Relaxed surfaces of La2Pd2O7 (Fd-3m)

Miller indices refer to the conventional cell with roughly a = 10.4 Å. A slab's termination, or an adsorbate's site, needn't be the most stable one. Unless it was free, the lattice is the bulk crystal's, which may come from another functional.

A (111) slab (8 La, 28 O and 8 Pd atoms), relaxed in r2SCAN with the first 18 atoms held:
44
Lattice="7.4306 0 0 -3.7153 6.4351 0 0 0 26.2573" pbc="T T F"
La 0 0 11.339
La 3.715 0 11.339
La -1.858 3.218 11.339
Pd 1.858 3.218 11.339
O -1.858 5.363 12.097
O 0.334 2.338 12.37
O 3.381 2.338 12.37
O 1.858 4.977 12.37
O 4.049 0.193 13.887
O 7.096 0.193 13.887
O 5.573 2.832 13.887
Pd 0 2.145 14.373
Pd 3.715 2.145 14.373
La -1.858 5.363 14.373
Pd 1.858 5.363 14.373
O 1.858 1.458 14.858
O 0.334 4.097 14.858
O 3.381 4.097 14.858
O 0.364 2.355 7.918
O 3.351 2.355 7.918
O 1.858 4.942 7.918
La 5.573 1.073 8.114
Pd 1.858 1.143 8.416
Pd 0.061 4.255 8.416
Pd 3.655 4.255 8.416
O -1.858 3.552 8.737
O -3.426 6.268 8.737
O -0.289 6.268 8.737
O 5.573 1.073 10.361
O 1.858 1.443 10.383
O 0.321 4.105 10.383
O 3.394 4.105 10.383
O -0.306 1.968 16.306
O 4.022 1.968 16.306
O 1.858 5.716 16.306
O -1.858 5.363 16.658
Pd 5.573 1.073 17.282
La 1.858 1.103 17.483
La 0.027 4.275 17.483
La 3.689 4.275 17.483
O 4.059 0.199 18.237
O 7.087 0.199 18.237
O 5.573 2.82 18.237
O 1.858 3.218 18.278

A (211) slab (20 La, 70 O and 20 Pd atoms), relaxed in r2SCAN:
110
Lattice="7.4306 0 0 0 18.2011 0 0 0 26.3651" pbc="T T F"
O 3.436 5.943 7.556
O 0.471 6.244 7.737
O 1.873 3.44 8.031
O 0.651 2.896 8.178
La 6.668 0.429 8.36
O 6.086 8.134 8.432
Pd 1.963 5.38 8.648
La 5.478 5.793 8.552
O 1.096 17.567 8.583
O 1.856 13.083 8.662
Pd 0.524 7.876 8.816
O 5.588 13.175 8.943
La 1.851 15.279 8.865
O 5.653 3.275 9.337
Pd 5.602 15.035 9.571
O 5.608 17.014 9.587
O 0.488 9.642 9.755
O 3.411 9.804 9.844
O 3.466 4.849 9.879
La 0.079 12.225 9.917
La 3.674 12.196 9.916
O 0.479 4.927 9.95
Pd 0.073 3.032 10.122
O 0.042 14.793 10.136
O 3.715 14.885 10.102
O 4.175 0.983 10.201
Pd 3.855 2.929 10.152
O 7.138 1.04 10.438
O 1.855 7.341 10.392
O 1.949 2.475 10.746
La 5.521 9.083 10.715
O 5.525 6.68 10.766
La 1.956 18.172 10.902
O 5.627 11.353 10.997
Pd 1.941 9.256 11.081
Pd 5.579 18.155 11.235
O 1.858 11.189 11.45
O 1.88 15.783 11.598
O 4.077 3.5 11.988
O 7.111 3.528 12
La 3.674 6.146 12.003
La 7.42 6.172 12.039
O 4.046 17.176 12.021
O 7.126 17.156 12.044
O 0.31 8.672 12.236
Pd 0.061 15.173 12.187
Pd 3.708 15.179 12.157
O 3.472 8.657 12.264
O 0.385 13.172 12.286
O 3.384 13.178 12.272
O 5.599 14.644 12.774
O 5.545 1.01 12.953
O 1.855 0.697 13.129
La 1.82 3.034 13.183
Pd 5.604 3.034 13.183
O 1.855 5.37 13.236
Pd 1.881 12.134 13.183
La 5.604 12.134 13.183
O 5.545 5.057 13.412
O 5.599 9.624 13.592
O 0.385 11.096 14.079
O 3.384 11.09 14.093
O 0.31 15.597 14.129
O 3.472 15.611 14.101
Pd 0.061 9.095 14.178
Pd 3.708 9.09 14.208
O 4.046 7.093 14.344
O 7.126 7.112 14.321
La 7.42 18.096 14.326
O 7.111 2.539 14.366
O 4.077 2.567 14.377
La 3.674 18.122 14.362
O 1.88 8.486 14.767
O 1.858 13.079 14.915
Pd 5.579 6.113 15.13
Pd 1.941 15.012 15.284
O 5.627 12.915 15.368
La 1.956 6.097 15.463
O 1.949 3.592 15.619
La 5.521 15.185 15.65
O 5.525 17.588 15.599
O 7.138 5.027 15.927
O 1.855 16.927 15.973
Pd 0.073 3.035 16.243
Pd 3.855 3.138 16.213
O 4.175 5.084 16.164
O 0.042 9.475 16.229
O 3.715 9.383 16.263
O 0.479 1.14 16.415
La 0.079 12.043 16.448
La 3.674 12.072 16.449
O 3.466 1.218 16.486
O 3.411 14.464 16.521
O 0.488 14.626 16.61
O 5.608 7.254 16.779
Pd 5.602 9.233 16.794
O 5.653 2.792 17.028
O 5.588 11.093 17.423
La 1.851 8.989 17.5
Pd 0.524 16.392 17.549
Pd 1.963 0.687 17.717
O 1.856 11.185 17.703
La 5.478 0.274 17.813
O 1.096 6.701 17.782
O 6.086 16.134 17.933
La 6.668 5.638 18.005
O 0.651 3.171 18.187
O 1.873 2.628 18.334
O 0.471 18.024 18.628
O 3.436 0.124 18.809

A (110) slab (12 La, 42 O and 12 Pd atoms), relaxed in r2SCAN with the first 22 atoms held:
66
Lattice="7.4306 0 0 0 10.5084 0 0 0 25.2624" pbc="T T F"
O 4.049 1.314 11.535
O 7.096 1.314 11.535
O 0.334 9.195 11.535
O 3.381 9.195 11.535
La 1.858 2.627 11.869
Pd 5.573 2.627 11.869
Pd 1.858 7.881 11.869
La 5.573 7.881 11.869
O 4.049 3.941 12.204
O 7.096 3.941 12.204
O 0.334 6.568 12.204
O 3.381 6.568 12.204
La 0 0 13.727
La 3.715 0 13.727
O 1.858 1.314 13.727
O 5.573 1.786 13.727
O 1.858 4.413 13.727
Pd 0 5.254 13.727
Pd 3.715 5.254 13.727
O 5.573 6.095 13.727
O 1.858 8.722 13.727
O 5.573 9.195 13.727
O 4.015 3.688 7.902
O 7.131 3.688 7.902
O 0.3 6.821 7.902
O 3.415 6.821 7.902
La 1.858 2.343 8.104
La 5.573 8.166 8.104
Pd 5.573 2.552 8.414
Pd 1.858 7.956 8.414
O 4.089 1.251 8.559
O 7.057 1.251 8.559
O 0.373 9.257 8.559
O 3.342 9.257 8.559
La 0 5.254 9.703
La 3.715 5.254 9.703
O 1.858 3.799 9.814
O 5.573 6.709 9.814
Pd 0 0 10.028
Pd 3.715 0 10.028
O 1.858 0.836 10.013
O 5.573 9.672 10.013
O 5.573 3.526 10.083
O 1.858 6.982 10.083
O 4.019 3.975 15.242
O 7.127 3.975 15.242
O 0.303 6.534 15.242
O 3.412 6.534 15.242
Pd 5.573 2.739 15.563
Pd 1.858 7.769 15.563
La 1.858 2.656 15.735
La 5.573 7.852 15.735
O 4.045 1.447 15.869
O 7.101 1.447 15.869
O 0.329 9.062 15.869
O 3.386 9.062 15.869
Pd 0 0 17.18
Pd 3.715 0 17.18
O 5.573 3.61 17.348
O 1.858 6.898 17.348
La 0 5.254 17.397
La 3.715 5.254 17.397
O 1.858 0.571 17.464
O 5.573 9.937 17.464
O 1.858 3.922 17.601
O 5.573 6.587 17.601

A (331) slab (20 La, 70 O and 20 Pd atoms), relaxed in r2SCAN with the first 42 atoms held:
110
Lattice="7.4306 0 0 3.7153 16.1945 0 0 0 27.525" pbc="T T F"
O 5.573 5.933 11.653
Pd 3.715 5.114 11.846
Pd 7.431 5.114 11.846
Pd 5.573 13.211 11.846
La 9.288 13.211 11.846
O 1.858 4.296 12.039
O 4.049 12.009 12.473
O 7.096 12.009 12.473
O 5.573 1.739 12.642
O 1.858 1.279 12.75
O 3.381 6.742 13.027
O 7.765 6.742 13.027
La 0 0 13.051
La 3.715 0 13.051
Pd 1.858 8.097 13.051
La 5.573 8.097 13.051
O 3.381 9.452 13.075
O 7.765 9.452 13.075
O 9.288 14.916 13.353
O 5.573 14.456 13.461
O 4.049 4.185 13.63
O 7.096 4.185 13.63
O 9.288 11.899 14.064
La 1.858 2.983 14.257
Pd 5.573 2.983 14.257
Pd 3.715 11.08 14.257
Pd 7.431 11.08 14.257
O 5.573 10.262 14.45
O 4.049 1.781 14.883
O 7.096 1.781 14.883
O 1.858 7.705 15.052
O 5.573 7.245 15.161
O 4.049 12.708 15.438
O 7.096 12.708 15.438
La 3.715 5.966 15.462
La 7.431 5.966 15.462
Pd 5.573 14.064 15.462
La 9.288 14.064 15.462
O 4.049 15.419 15.486
O 7.096 15.419 15.486
O 1.858 4.688 15.764
O 5.573 4.228 15.872
O 5.573 5.506 7.754
O 1.858 5.882 8.005
La 9.288 12.581 8.116
O 4.023 11.296 8.243
O 7.123 11.296 8.243
La 3.715 4.28 8.312
La 7.431 4.28 8.312
O 1.858 2.939 8.373
O 4.075 13.833 8.373
O 7.071 13.833 8.373
Pd 5.573 12.513 8.461
O 5.573 2.624 8.717
O 3.374 8.289 8.923
O 7.772 8.289 8.923
La 5.573 7.219 9.256
O 5.573 16.062 9.421
Pd 1.858 7.155 9.522
O 9.288 14.57 9.57
Pd 3.766 15.32 9.578
Pd 7.38 15.32 9.578
O 3.418 5.978 10.098
O 7.728 5.978 10.098
O 9.288 11.652 10.133
O 5.573 11.954 10.311
La 3.671 10.143 10.416
La 7.475 10.143 10.416
La 1.858 2.108 10.497
O 4.038 0.815 10.662
O 7.108 0.815 10.662
Pd 5.573 2.195 10.651
O 4.033 3.492 10.687
O 7.112 3.492 10.687
O 5.573 8.948 10.869
O 9.288 8.492 11.084
O 4.021 14.393 11.271
O 7.125 14.393 11.271
O 3.4 10.216 16.015
O 7.746 10.216 16.015
O 1.858 1.667 16.482
Pd 9.288 9.079 16.608
Pd 3.709 0.838 16.658
Pd 7.437 0.838 16.658
La 5.573 9.093 16.72
O 5.573 0.034 16.866
O 3.403 7.923 17.213
O 7.743 7.923 17.213
O 5.573 13.596 17.37
Pd 5.573 3.641 17.709
O 9.288 13.406 17.683
O 4.067 2.402 17.819
O 7.079 2.402 17.819
O 3.994 4.894 17.875
O 7.152 4.894 17.875
La 1.858 3.642 17.98
La 3.703 11.947 18.033
La 7.443 11.947 18.033
O 9.288 10.375 18.171
O 5.573 10.687 18.293
O 4.089 16.118 18.375
O 7.057 16.118 18.375
Pd 3.738 6.688 18.722
Pd 7.408 6.688 18.722
Pd 5.573 14.871 18.804
O 1.858 6.017 18.956
O 5.573 7.215 19.06
La 9.288 15.149 19.061
O 3.993 13.835 19.534
O 7.153 13.835 19.534
